Relaxed structures from a DFT study of these cases:
- (dimethylamino)dimethyl(octyl)silane adsorbed on bare Ru(0001)
- the reaction SiMe2(nOct)(NMe2) → C12H28NSi* + H* (by C-H scission; SiMe2(nOct)(NMe2) = (dimethylamino)dimethyl(octyl)silane) on bare Ru(0001)
- the reaction SiMe2(nOct)(NMe2) → SiMe2(nOct)* + NMe2* (SiMe2(nOct)(NMe2) = (dimethylamino)dimethyl(octyl)silane) on bare Ru(0001)

They can include metastable forms and reference structures, such as a clean host or a free molecule. Learned potentials proposed many of the starting structures, and made any amorphous part.

A slab (C12H29NRu100Si), relaxed in r2SCAN+rVV10 with the first 50 atoms held:
143
Lattice="13.485 0 0 -6.7425 11.6784 0 0 0 30" pbc="T T F"
Ru 0 1.557 6
Ru 2.697 1.557 6
Ru 5.394 1.557 6
Ru 8.091 1.557 6
Ru 10.788 1.557 6
Ru -1.348 3.893 6
Ru 1.348 3.893 6
Ru 4.045 3.893 6
Ru 6.742 3.893 6
Ru 9.44 3.893 6
Ru -2.697 6.228 6
Ru 0 6.228 6
Ru 2.697 6.228 6
Ru 5.394 6.228 6
Ru 8.091 6.228 6
Ru -4.045 8.564 6
Ru -1.348 8.564 6
Ru 1.348 8.564 6
Ru 4.045 8.564 6
Ru 6.742 8.564 6
Ru -5.394 10.9 6
Ru -2.697 10.9 6
Ru 0 10.9 6
Ru 2.697 10.9 6
Ru 5.394 10.9 6
Ru 1.348 0.779 8.126
Ru 4.045 0.779 8.126
Ru 6.742 0.779 8.126
Ru 9.44 0.779 8.126
Ru 12.136 0.779 8.126
Ru 0 3.114 8.126
Ru 2.697 3.114 8.126
Ru 5.394 3.114 8.126
Ru 8.091 3.114 8.126
Ru 10.788 3.114 8.126
Ru -1.348 5.45 8.126
Ru 1.348 5.45 8.126
Ru 4.045 5.45 8.126
Ru 6.742 5.45 8.126
Ru 9.44 5.45 8.126
Ru -2.697 7.786 8.126
Ru 0 7.786 8.126
Ru 2.697 7.786 8.126
Ru 5.394 7.786 8.126
Ru 8.091 7.786 8.126
Ru -4.045 10.121 8.126
Ru -1.348 10.121 8.126
Ru 1.348 10.121 8.126
Ru 4.045 10.121 8.126
Ru 6.742 10.121 8.126
Ru 0.003 1.557 10.249
Ru 8.09 1.558 10.249
Ru -1.349 3.894 10.25
Ru 4.046 3.896 10.25
Ru 9.438 3.894 10.25
Ru 0.003 6.225 10.249
Ru 5.393 6.231 10.25
Ru -1.349 8.564 10.244
Ru 1.351 8.563 10.248
Ru 4.047 8.565 10.247
Ru 2.695 1.555 10.251
Ru 5.392 1.559 10.26
Ru 10.787 1.559 10.252
Ru 1.348 3.895 10.25
Ru 6.741 3.894 10.253
Ru -2.696 6.229 10.256
Ru 2.696 6.227 10.251
Ru 8.09 6.228 10.259
Ru -4.049 8.573 10.264
Ru 6.744 8.565 10.262
Ru -5.386 10.897 10.263
Ru -2.705 10.893 10.258
Ru -0.001 10.9 10.255
Ru 2.699 10.899 10.251
Ru 5.39 10.901 10.253
Ru 1.339 0.813 12.283
Ru 4.062 0.798 12.3
Ru 6.753 0.785 12.3
Ru 9.439 0.779 12.302
Ru 12.117 0.799 12.29
Ru -0.002 3.108 12.305
Ru 2.694 3.119 12.303
Ru 5.393 3.116 12.304
Ru 8.09 3.114 12.303
Ru 10.785 3.116 12.301
Ru 6.737 5.441 12.306
Ru 9.445 5.435 12.299
Ru -1.349 5.454 12.303
Ru 1.348 5.452 12.305
Ru 4.041 5.452 12.299
Ru -2.68 7.75 12.29
Ru 0.012 7.778 12.296
Ru 2.694 7.791 12.303
Ru 5.378 7.782 12.3
Ru 8.086 7.762 12.312
Ru -1.306 10.12 12.286
Ru 1.35 10.119 12.303
Ru 4.027 10.121 12.297
Ru 6.721 10.13 12.316
Ru -4.032 10.122 12.412
H 6.147 10.308 14.36
H 8.173 7.383 14.494
H 4.213 0.185 14.564
H -1.724 9.615 14.627
N -3.779 10.152 14.723
H -2.847 8.237 14.756
H 6.334 5.549 14.909
H 5.817 7.999 14.908
H 0.26 0.051 15.011
H 2.511 0.537 14.967
H 2.141 2.705 14.96
H -0.103 3.773 15.127
H 4.274 3.996 15.09
H 4.029 6.473 15.093
C -2.656 9.263 15.094
C -3.408 11.523 15.142
H 2.035 5.147 15.217
C 6.761 10.684 15.209
C 7.884 7.811 15.479
C 6.399 7.541 15.728
Si -5.252 9.64 15.656
C 5.998 6.077 15.82
H -0.148 2.167 15.851
C 1.808 3.14 15.918
C 4.488 5.953 15.95
C 0.289 3.164 15.951
C 2.42 4.525 16.041
C 3.941 4.535 15.99
H 6.052 10.664 16.045
H 8.504 7.254 16.193
H -2.491 9.254 16.18
H -3.123 11.555 16.201
H 6.064 8.053 16.64
H 2.202 2.485 16.707
H 6.51 5.589 16.658
H 4.354 3.988 16.847
H 4.153 6.501 16.841
H -0.08 3.6 16.883
H 2.075 5.004 16.967
C -4.929 9.973 17.474
H -4.935 11.039 17.708
H -3.996 9.546 17.847
H 7.744 9.514 18.046

A slab (C12H29NRu100Si), relaxed in r2SCAN+rVV10 with the first 50 atoms held:
143
Lattice="13.485 0 0 -6.7425 11.6784 0 0 0 30" pbc="T T F"
Ru 0 1.557 6
Ru 2.697 1.557 6
Ru 5.394 1.557 6
Ru 8.091 1.557 6
Ru 10.788 1.557 6
Ru -1.348 3.893 6
Ru 1.348 3.893 6
Ru 4.045 3.893 6
Ru 6.742 3.893 6
Ru 9.44 3.893 6
Ru -2.697 6.228 6
Ru 0 6.228 6
Ru 2.697 6.228 6
Ru 5.394 6.228 6
Ru 8.091 6.228 6
Ru -4.045 8.564 6
Ru -1.348 8.564 6
Ru 1.348 8.564 6
Ru 4.045 8.564 6
Ru 6.742 8.564 6
Ru -5.394 10.9 6
Ru -2.697 10.9 6
Ru 0 10.9 6
Ru 2.697 10.9 6
Ru 5.394 10.9 6
Ru 1.348 0.779 8.126
Ru 4.045 0.779 8.126
Ru 6.742 0.779 8.126
Ru 9.44 0.779 8.126
Ru 12.136 0.779 8.126
Ru 0 3.114 8.126
Ru 2.697 3.114 8.126
Ru 5.394 3.114 8.126
Ru 8.091 3.114 8.126
Ru 10.788 3.114 8.126
Ru -1.348 5.45 8.126
Ru 1.348 5.45 8.126
Ru 4.045 5.45 8.126
Ru 6.742 5.45 8.126
Ru 9.44 5.45 8.126
Ru -2.697 7.786 8.126
Ru 0 7.786 8.126
Ru 2.697 7.786 8.126
Ru 5.394 7.786 8.126
Ru 8.091 7.786 8.126
Ru -4.045 10.121 8.126
Ru -1.348 10.121 8.126
Ru 1.348 10.121 8.126
Ru 4.045 10.121 8.126
Ru 6.742 10.121 8.126
Ru 1.346 3.893 10.249
Ru 6.743 3.893 10.248
Ru -2.699 6.231 10.25
Ru 2.696 6.23 10.25
Ru 5.394 6.23 10.25
Ru 1.345 8.561 10.248
Ru -2.699 10.9 10.247
Ru -0.003 10.899 10.248
Ru 2.697 10.899 10.244
Ru -0.01 1.554 10.263
Ru 2.7 1.558 10.253
Ru 5.391 1.557 10.251
Ru 8.092 1.557 10.255
Ru 10.796 1.55 10.258
Ru -1.347 3.89 10.251
Ru 4.045 3.895 10.252
Ru 9.441 3.894 10.26
Ru 0 6.232 10.251
Ru 8.091 6.229 10.254
Ru -4.045 8.566 10.25
Ru -1.348 8.563 10.251
Ru 4.044 8.564 10.256
Ru 6.743 8.564 10.26
Ru -5.396 10.9 10.261
Ru 5.397 10.909 10.264
Ru 1.369 0.787 12.317
Ru 4.063 0.778 12.296
Ru 6.739 0.776 12.303
Ru 9.396 0.777 12.286
Ru 0.007 3.149 12.282
Ru 2.716 3.136 12.29
Ru 5.393 3.114 12.302
Ru 8.079 3.12 12.3
Ru 10.769 3.134 12.301
Ru 1.348 5.444 12.306
Ru 6.741 5.45 12.302
Ru -1.347 5.455 12.303
Ru 4.046 5.453 12.302
Ru 9.439 5.452 12.303
Ru -2.694 7.788 12.299
Ru -0.001 7.788 12.306
Ru 2.697 7.79 12.303
Ru 5.386 7.77 12.299
Ru 8.095 7.776 12.306
Ru -4.03 10.116 12.3
Ru -1.347 10.126 12.303
Ru 1.335 10.114 12.296
Ru 4.027 10.086 12.289
Ru 6.746 10.097 12.312
Ru 12.12 0.779 12.412
H 1.947 0.944 14.34
H 6.659 9.71 14.489
H 9.816 0.272 14.633
H 10.625 2.521 14.569
N 11.871 0.807 14.723
H 4.195 10.571 14.758
H 8.496 7.875 14.907
H -4.469 10.325 14.903
H 1.096 2.375 14.982
H -1.156 2.869 14.968
H -0.794 5.031 14.968
C 11.505 2.178 15.144
H 1.45 6.097 15.136
H -2.928 6.32 15.095
H -2.683 8.796 15.088
C 4.007 11.597 15.097
C 1.335 1.33 15.187
H -0.689 7.473 15.222
C 6.949 10.141 15.473
Si -0.137 0.293 15.649
C -5.051 9.869 15.723
C -4.652 8.404 15.817
H 1.494 4.494 15.868
C -0.463 5.467 15.927
C -3.142 8.28 15.947
H 2.049 1.315 16.019
C 1.057 5.491 15.962
C -2.596 6.862 15.994
C -1.074 6.852 16.046
H 11.223 2.209 16.204
H 6.328 9.587 16.189
H 3.845 11.588 16.184
H -4.715 10.382 16.635
H -0.858 4.814 16.715
H 8.321 7.918 16.657
H -2.807 8.832 16.836
H 1.423 5.932 16.893
H -3.009 6.318 16.853
H -0.73 7.333 16.971
C 13.037 0.632 17.467
H -0.434 1.699 17.698
H 12.104 0.211 17.847
H 0.365 0.17 18.036

A slab (C12H29NRu100Si), relaxed in r2SCAN+rVV10 with the first 50 atoms held:
143
Lattice="13.485 0 0 -6.7425 11.6784 0 0 0 30" pbc="T T F"
Ru 0 1.557 6
Ru 2.697 1.557 6
Ru 5.394 1.557 6
Ru 8.091 1.557 6
Ru 10.788 1.557 6
Ru -1.348 3.893 6
Ru 1.348 3.893 6
Ru 4.045 3.893 6
Ru 6.742 3.893 6
Ru 9.44 3.893 6
Ru -2.697 6.228 6
Ru 0 6.228 6
Ru 2.697 6.228 6
Ru 5.394 6.228 6
Ru 8.091 6.228 6
Ru -4.045 8.564 6
Ru -1.348 8.564 6
Ru 1.348 8.564 6
Ru 4.045 8.564 6
Ru 6.742 8.564 6
Ru -5.394 10.9 6
Ru -2.697 10.9 6
Ru 0 10.9 6
Ru 2.697 10.9 6
Ru 5.394 10.9 6
Ru 1.348 0.779 8.126
Ru 4.045 0.779 8.126
Ru 6.742 0.779 8.126
Ru 9.44 0.779 8.126
Ru 12.136 0.779 8.126
Ru 0 3.114 8.126
Ru 2.697 3.114 8.126
Ru 5.394 3.114 8.126
Ru 8.091 3.114 8.126
Ru 10.788 3.114 8.126
Ru -1.348 5.45 8.126
Ru 1.348 5.45 8.126
Ru 4.045 5.45 8.126
Ru 6.742 5.45 8.126
Ru 9.44 5.45 8.126
Ru -2.697 7.786 8.126
Ru 0 7.786 8.126
Ru 2.697 7.786 8.126
Ru 5.394 7.786 8.126
Ru 8.091 7.786 8.126
Ru -4.045 10.121 8.126
Ru -1.348 10.121 8.126
Ru 1.348 10.121 8.126
Ru 4.045 10.121 8.126
Ru 6.742 10.121 8.126
Ru 0 1.559 10.248
Ru 2.7 1.554 10.249
Ru 5.391 1.557 10.249
Ru 8.092 1.557 10.246
Ru 1.347 3.893 10.247
Ru 4.05 3.892 10.247
Ru 5.395 6.232 10.25
Ru -1.349 8.563 10.246
Ru 4.045 8.563 10.25
Ru 6.741 8.566 10.248
Ru -5.397 10.896 10.246
Ru 0.001 10.898 10.249
Ru 10.786 1.565 10.259
Ru -1.358 3.887 10.271
Ru 6.742 3.89 10.254
Ru 9.447 3.89 10.262
Ru -2.7 6.229 10.255
Ru 0.004 6.232 10.252
Ru 2.698 6.229 10.252
Ru 8.091 6.227 10.256
Ru -4.042 8.564 10.251
Ru 1.349 8.566 10.255
Ru -2.696 10.902 10.252
Ru 2.696 10.901 10.263
Ru 5.395 10.9 10.264
Ru 1.359 0.778 12.298
Ru 4.045 0.779 12.303
Ru 6.733 0.775 12.3
Ru 9.416 0.76 12.292
Ru 12.151 0.759 12.296
Ru 0.049 3.091 12.281
Ru 2.692 3.112 12.302
Ru 5.398 3.113 12.304
Ru 8.056 3.116 12.29
Ru 1.386 5.448 12.289
Ru 4.047 5.447 12.302
Ru -1.336 5.462 12.326
Ru 6.733 5.452 12.3
Ru 9.405 5.47 12.303
Ru -2.723 7.818 12.293
Ru 0.012 7.81 12.304
Ru 2.702 7.775 12.297
Ru 5.399 7.775 12.297
Ru 8.09 7.79 12.301
Ru -4.046 10.119 12.304
Ru -1.353 10.126 12.301
Ru 1.337 10.13 12.305
Ru 4.043 10.111 12.318
Ru 6.756 10.119 12.302
Ru 10.773 3.09 12.413
H -0.873 4.654 14.07
H -1.717 6.258 14.387
H 11.863 1.047 14.572
H 0.022 7.803 14.561
H 4.039 10.193 14.62
H 9.497 1.174 14.704
H 8.824 5.365 14.68
N 10.778 2.864 14.779
H -0.615 2.47 14.938
H 8.657 2.73 14.884
C -1.197 5.401 14.868
H 0.953 5.468 15.027
C 11.91 1.989 15.149
H 1.542 9.809 15.07
C 9.542 2.164 15.187
H 4.259 8.551 15.209
H 2.336 7.449 15.278
H 6.397 9.853 15.277
C 4.258 9.596 15.535
C 0.084 5.89 15.559
C 0.228 7.405 15.581
Si 10.925 4.431 15.7
C 9.289 5.307 15.677
H 9.425 6.338 16.017
C 1.615 7.865 15.996
C 1.756 9.381 16.064
C 5.635 9.967 16.055
H 11.869 1.712 16.21
H -0.547 7.859 16.212
H 9.514 1.998 16.274
H 8.56 4.826 16.334
H 5.666 11.003 16.403
C 3.133 9.851 16.531
H 0.148 5.506 16.583
H 0.988 9.782 16.734
H 3.098 10.925 16.751
H 5.918 9.326 16.894
H 1.869 7.431 16.972
C -2.104 4.056 17.475
H 3.38 9.356 17.48
H -1.107 3.628 17.584
H 10.666 3.383 17.953
H -2.121 4.994 18.037

A slab (C12H29NRu100Si), relaxed in r2SCAN+rVV10 with the first 50 atoms held:
143
Lattice="13.485 0 0 -6.7425 11.6784 0 0 0 30" pbc="T T F"
Ru 0 1.557 6
Ru 2.697 1.557 6
Ru 5.394 1.557 6
Ru 8.091 1.557 6
Ru 10.788 1.557 6
Ru -1.348 3.893 6
Ru 1.348 3.893 6
Ru 4.045 3.893 6
Ru 6.742 3.893 6
Ru 9.44 3.893 6
Ru -2.697 6.228 6
Ru 0 6.228 6
Ru 2.697 6.228 6
Ru 5.394 6.228 6
Ru 8.091 6.228 6
Ru -4.045 8.564 6
Ru -1.348 8.564 6
Ru 1.348 8.564 6
Ru 4.045 8.564 6
Ru 6.742 8.564 6
Ru -5.394 10.9 6
Ru -2.697 10.9 6
Ru 0 10.9 6
Ru 2.697 10.9 6
Ru 5.394 10.9 6
Ru 1.348 0.779 8.126
Ru 4.045 0.779 8.126
Ru 6.742 0.779 8.126
Ru 9.44 0.779 8.126
Ru 12.136 0.779 8.126
Ru 0 3.114 8.126
Ru 2.697 3.114 8.126
Ru 5.394 3.114 8.126
Ru 8.091 3.114 8.126
Ru 10.788 3.114 8.126
Ru -1.348 5.45 8.126
Ru 1.348 5.45 8.126
Ru 4.045 5.45 8.126
Ru 6.742 5.45 8.126
Ru 9.44 5.45 8.126
Ru -2.697 7.786 8.126
Ru 0 7.786 8.126
Ru 2.697 7.786 8.126
Ru 5.394 7.786 8.126
Ru 8.091 7.786 8.126
Ru -4.045 10.121 8.126
Ru -1.348 10.121 8.126
Ru 1.348 10.121 8.126
Ru 4.045 10.121 8.126
Ru 6.742 10.121 8.126
Ru -1.348 3.894 10.25
Ru 1.348 8.564 10.246
Ru 2.693 10.902 10.246
Ru 0.002 1.561 10.257
Ru 2.697 1.556 10.255
Ru 5.392 1.56 10.251
Ru 8.094 1.557 10.258
Ru 10.789 1.557 10.252
Ru 1.346 3.892 10.254
Ru 4.045 3.894 10.25
Ru 6.74 3.893 10.251
Ru 9.439 3.894 10.254
Ru -2.698 6.229 10.253
Ru 0 6.228 10.253
Ru 2.697 6.231 10.254
Ru 5.394 6.231 10.257
Ru 8.091 6.228 10.25
Ru -4.043 8.562 10.253
Ru -1.352 8.563 10.252
Ru 4.044 8.559 10.259
Ru 6.742 8.568 10.253
Ru -5.397 10.898 10.252
Ru -2.696 10.901 10.251
Ru -0.002 10.899 10.254
Ru 5.399 10.899 10.257
Ru 1.366 0.788 12.298
Ru 4.046 0.78 12.303
Ru 6.742 0.779 12.304
Ru 9.411 0.797 12.295
Ru 12.147 0.792 12.323
Ru 0.002 3.123 12.301
Ru 2.696 3.112 12.303
Ru 5.393 3.116 12.304
Ru 8.09 3.116 12.306
Ru 10.782 3.125 12.301
Ru -1.35 5.442 12.304
Ru 1.348 5.446 12.304
Ru 9.437 5.445 12.303
Ru 4.048 5.45 12.304
Ru 6.744 5.451 12.304
Ru -2.7 7.778 12.309
Ru 0.002 7.789 12.298
Ru 2.688 7.775 12.3
Ru 5.4 7.772 12.305
Ru 8.086 7.785 12.306
Ru -4.047 10.126 12.304
Ru -1.345 10.127 12.302
Ru 1.327 10.126 12.293
Ru 4.028 10.112 12.322
Ru 6.761 10.104 12.298
H 3.984 10.037 14.269
H 12.447 0.476 14.361
H -2.598 7.496 14.883
H -3.114 9.876 14.928
H -5.724 10.494 14.895
H 1.863 5.252 15.042
H -0.347 6.426 14.999
H 1.73 7.776 15.024
H -0.567 8.929 15.038
H 5.423 7.934 15.175
H 3.017 11.245 15.188
H 8.466 8.225 15.277
C 3.769 10.464 15.325
C 12.107 0.544 15.451
H 11.298 1.278 15.477
H 3.251 5.978 15.844
C -2.376 8.053 15.815
H 3.335 9.61 15.843
C 2.167 5.858 15.906
C -0.078 7.011 15.894
C 1.434 7.19 15.91
C -0.878 8.307 15.893
C -3.248 9.299 15.859
C -5.657 10.173 15.948
N 4.952 10.943 15.931
H -0.508 0.927 15.985
C -4.723 8.961 16.04
C 5.548 8.092 16.254
H -5.218 11.023 16.486
H -2.67 7.374 16.626
H 6.282 7.363 16.603
Si 6.123 9.822 16.644
H 4.598 7.856 16.74
H -2.922 9.962 16.67
H 1.936 5.277 16.803
H -0.381 6.395 16.751
H 1.727 7.785 16.785
H -0.647 8.89 16.793
H -4.841 8.45 17.005
C 6.153 10.094 18.49
H 6.384 11.135 18.729
H 5.189 9.852 18.944
H 6.913 9.468 18.965

A slab (C12H29NRu100Si), relaxed in r2SCAN+rVV10 with the first 50 atoms held:
143
Lattice="13.485 0 0 -6.7425 11.6784 0 0 0 30" pbc="T T F"
Ru 0 1.557 6
Ru 2.697 1.557 6
Ru 5.394 1.557 6
Ru 8.091 1.557 6
Ru 10.788 1.557 6
Ru -1.348 3.893 6
Ru 1.348 3.893 6
Ru 4.045 3.893 6
Ru 6.742 3.893 6
Ru 9.44 3.893 6
Ru -2.697 6.228 6
Ru 0 6.228 6
Ru 2.697 6.228 6
Ru 5.394 6.228 6
Ru 8.091 6.228 6
Ru -4.045 8.564 6
Ru -1.348 8.564 6
Ru 1.348 8.564 6
Ru 4.045 8.564 6
Ru 6.742 8.564 6
Ru -5.394 10.9 6
Ru -2.697 10.9 6
Ru 0 10.9 6
Ru 2.697 10.9 6
Ru 5.394 10.9 6
Ru 1.348 0.779 8.126
Ru 4.045 0.779 8.126
Ru 6.742 0.779 8.126
Ru 9.44 0.779 8.126
Ru 12.136 0.779 8.126
Ru 0 3.114 8.126
Ru 2.697 3.114 8.126
Ru 5.394 3.114 8.126
Ru 8.091 3.114 8.126
Ru 10.788 3.114 8.126
Ru -1.348 5.45 8.126
Ru 1.348 5.45 8.126
Ru 4.045 5.45 8.126
Ru 6.742 5.45 8.126
Ru 9.44 5.45 8.126
Ru -2.697 7.786 8.126
Ru 0 7.786 8.126
Ru 2.697 7.786 8.126
Ru 5.394 7.786 8.126
Ru 8.091 7.786 8.126
Ru -4.045 10.121 8.126
Ru -1.348 10.121 8.126
Ru 1.348 10.121 8.126
Ru 4.045 10.121 8.126
Ru 6.742 10.121 8.126
Ru 9.441 3.895 10.249
Ru 0 6.231 10.25
Ru -1.347 8.565 10.249
Ru 6.743 8.563 10.247
Ru 0 1.557 10.252
Ru 2.695 1.556 10.25
Ru 5.392 1.559 10.256
Ru 8.092 1.556 10.254
Ru 10.788 1.556 10.252
Ru -1.348 3.891 10.253
Ru 1.348 3.894 10.251
Ru 4.048 3.893 10.251
Ru 6.743 3.893 10.256
Ru -2.7 6.227 10.255
Ru 2.696 6.228 10.255
Ru 5.392 6.23 10.261
Ru 8.091 6.23 10.255
Ru -4.049 8.565 10.255
Ru 1.347 8.566 10.255
Ru 4.047 8.564 10.258
Ru -5.395 10.901 10.252
Ru -2.697 10.899 10.251
Ru -0.003 10.901 10.255
Ru 2.696 10.9 10.256
Ru 5.392 10.9 10.252
Ru 1.348 0.779 12.304
Ru 4.035 0.775 12.302
Ru 6.729 0.772 12.301
Ru 9.457 0.775 12.306
Ru 12.142 0.78 12.303
Ru 0 3.115 12.303
Ru 2.691 3.113 12.302
Ru 5.376 3.102 12.298
Ru 8.114 3.107 12.301
Ru 10.805 3.122 12.298
Ru -1.35 5.45 12.304
Ru 1.344 5.447 12.302
Ru 4.013 5.453 12.298
Ru 6.741 5.454 12.339
Ru 9.467 5.463 12.297
Ru -2.697 7.787 12.304
Ru -0.009 7.781 12.3
Ru 2.695 7.783 12.308
Ru 5.385 7.806 12.303
Ru 8.105 7.802 12.299
Ru -4.047 10.121 12.304
Ru -1.361 10.117 12.301
Ru 1.342 10.118 12.309
Ru 4.054 10.119 12.305
Ru 6.744 10.125 12.304
H 6.009 5.527 14.248
H 8.265 3.019 14.404
H 6.806 1.002 14.64
H 5.71 3.249 14.596
H 9.338 0.734 14.668
H 1.196 10.391 14.655
H 7.696 5.382 14.883
H 2.175 8.016 14.949
H 3.924 5.283 14.966
H 5.476 8.151 14.999
C 6.646 5.151 15.102
H 3.639 10.022 15.058
C 7.683 2.833 15.345
C 6.416 3.661 15.351
C 7.436 1.347 15.49
C 8.699 0.513 15.552
H 7.139 8.301 15.562
C 1.677 10.704 15.609
C 6.126 8.027 15.876
C 2.552 8.37 15.921
C 2.9 9.844 15.857
C 3.579 5.132 15.996
H 8.37 3.189 16.124
H 3.432 4.05 16.135
H 2.595 5.613 16.065
H 3.412 7.758 16.189
H 5.897 3.503 16.306
H 9.306 0.817 16.415
H 6.821 1.158 16.379
H 0.918 10.498 16.375
Si 6.073 6.271 16.512
H 5.797 8.753 16.624
H 1.759 8.185 16.651
H 3.383 10.163 16.789
N 4.513 5.683 16.955
H 8.254 6.333 17.641
C 7.236 6.1 17.964
C 3.987 5.693 18.302
H 7.234 5.087 18.372
H 3.087 6.319 18.377
H 3.708 4.68 18.627
H 6.993 6.79 18.775
H 4.724 6.078 19.007

A slab (C12H29NRu100Si), relaxed in r2SCAN+rVV10 with the first 50 atoms held:
143
Lattice="13.485 0 0 -6.7425 11.6784 0 0 0 30" pbc="T T F"
Ru 0 1.557 6
Ru 2.697 1.557 6
Ru 5.394 1.557 6
Ru 8.091 1.557 6
Ru 10.788 1.557 6
Ru -1.348 3.893 6
Ru 1.348 3.893 6
Ru 4.045 3.893 6
Ru 6.742 3.893 6
Ru 9.44 3.893 6
Ru -2.697 6.228 6
Ru 0 6.228 6
Ru 2.697 6.228 6
Ru 5.394 6.228 6
Ru 8.091 6.228 6
Ru -4.045 8.564 6
Ru -1.348 8.564 6
Ru 1.348 8.564 6
Ru 4.045 8.564 6
Ru 6.742 8.564 6
Ru -5.394 10.9 6
Ru -2.697 10.9 6
Ru 0 10.9 6
Ru 2.697 10.9 6
Ru 5.394 10.9 6
Ru 1.348 0.779 8.126
Ru 4.045 0.779 8.126
Ru 6.742 0.779 8.126
Ru 9.44 0.779 8.126
Ru 12.136 0.779 8.126
Ru 0 3.114 8.126
Ru 2.697 3.114 8.126
Ru 5.394 3.114 8.126
Ru 8.091 3.114 8.126
Ru 10.788 3.114 8.126
Ru -1.348 5.45 8.126
Ru 1.348 5.45 8.126
Ru 4.045 5.45 8.126
Ru 6.742 5.45 8.126
Ru 9.44 5.45 8.126
Ru -2.697 7.786 8.126
Ru 0 7.786 8.126
Ru 2.697 7.786 8.126
Ru 5.394 7.786 8.126
Ru 8.091 7.786 8.126
Ru -4.045 10.121 8.126
Ru -1.348 10.121 8.126
Ru 1.348 10.121 8.126
Ru 4.045 10.121 8.126
Ru 6.742 10.121 8.126
Ru 2.703 1.566 10.244
Ru 1.342 3.898 10.247
Ru 6.748 3.896 10.241
Ru 2.696 6.229 10.248
Ru 6.742 8.565 10.245
Ru -5.401 10.894 10.216
Ru 2.699 10.899 10.249
Ru -0.011 1.56 10.259
Ru 5.395 1.556 10.255
Ru 8.092 1.557 10.258
Ru 10.792 1.558 10.257
Ru -1.348 3.893 10.251
Ru 4.045 3.897 10.256
Ru 9.44 3.895 10.258
Ru -2.697 6.232 10.256
Ru 0.002 6.232 10.252
Ru 5.394 6.227 10.254
Ru 8.09 6.227 10.254
Ru -4.043 8.564 10.261
Ru -1.345 8.565 10.251
Ru 1.346 8.561 10.25
Ru 4.043 8.563 10.251
Ru -2.696 10.89 10.25
Ru -0.003 10.899 10.251
Ru 5.391 10.901 10.253
Ru 1.362 0.779 12.288
Ru 4.082 0.779 12.305
Ru 6.751 0.764 12.305
Ru 9.414 0.786 12.295
Ru 0.013 3.144 12.295
Ru 2.691 3.137 12.315
Ru 5.402 3.121 12.316
Ru 8.091 3.111 12.298
Ru 10.771 3.143 12.297
Ru -1.353 5.453 12.3
Ru 1.348 5.452 12.306
Ru 4.042 5.465 12.3
Ru 6.742 5.455 12.303
Ru 9.446 5.455 12.307
Ru -2.69 7.784 12.303
Ru 0 7.786 12.306
Ru 2.694 7.79 12.302
Ru 5.393 7.782 12.295
Ru 8.095 7.755 12.299
Ru -4.057 10.119 12.329
Ru -1.339 10.122 12.303
Ru 1.345 10.12 12.299
Ru 4.023 10.09 12.286
Ru 6.772 10.14 12.329
Ru 12.104 0.771 12.391
H 4.04 2.347 13.366
C -5.586 10.993 14.01
H 1.495 0.42 14.154
H -4.721 10.43 14.441
N 12.097 0.684 14.69
H 10.04 1.159 14.845
H 11.77 2.77 14.812
H 5.048 9.117 14.76
H -0.006 2.298 14.872
H 6.888 4.353 14.855
H 5.785 6.701 14.886
H 3.648 11.097 14.87
H 5.571 2.241 15.148
H 7.509 8.371 15.135
C 10.74 0.395 15.211
C -1.013 2.024 15.203
Si 6.512 11.061 15.27
C 5.669 9.428 15.613
H 3.142 2.535 15.715
H 4.673 4.526 15.814
H 8.138 6.143 15.853
C 6.143 6.931 15.905
C 6.716 8.341 15.899
C 6.822 4.459 15.953
H 3.734 0.941 16.193
C 5.258 2.49 16.172
H 10.727 0.42 16.31
H -1.05 2.053 16.298
C 7.179 5.893 16.325
C 3.83 2.013 16.388
H 7.584 3.78 16.356
C 5.44 3.988 16.387
H 4.991 9.528 16.47
H 5.259 6.884 16.55
H 1.084 0.881 16.797
H 5.941 1.942 16.831
H 7.21 8.541 16.858
C -6.246 11.645 16.896
H -5.574 10.869 17.273
H 3.501 2.2 17.415
H 5.267 4.237 17.443
H 7.341 5.968 17.408
H 13.215 0.13 17.658
